Relaxed crystal structures

BaF2 (Fm-3m), relaxed in r2SCAN:
{"group": "Fm-3m", "cell": {"a": 6.194}, "sites": [["Ba", "4a", 0, 0, 0], ["F", "8c", 0.25, 0.25, 0.25]]}

Ba(BF4)2 (Fm-3m), relaxed in r2SCAN:
{"group": "Fm-3m", "cell": {"a": 9.405}, "sites": [["Ba", "4a", 0, 0, 0], ["B", "8c", 0.25, 0.25, 0.25], ["F", "32f", 0.164, 0.164, 0.164]]}

BaCa2F6 (Immm), relaxed in r2SCAN:
{"group": "Immm", "cell": {"a": 4.043, "b": 11.927, "c": 5.764}, "sites": [["Ba", "2a", 0, 0, 0], ["Ca", "4g", 0, 0.3298, 0], ["F", "4j", 0.5, 0, 0.2798], ["F", "8l", 0, 0.1779, 0.2662]]}

KBaF3 (Pm-3m), relaxed in r2SCAN:
{"group": "Pm-3m", "cell": {"a": 5.031}, "sites": [["Ba", "1a", 0, 0, 0], ["K", "1b", 0.5, 0.5, 0.5], ["F", "3d", 0.5, 0, 0]]}

BaF2 (Fm-3m), relaxed in PBE:
{"group": "Fm-3m", "cell": {"a": 6.248}, "sites": [["Ba", "4a", 0, 0, 0], ["F", "8c", 0.25, 0.25, 0.25]]}
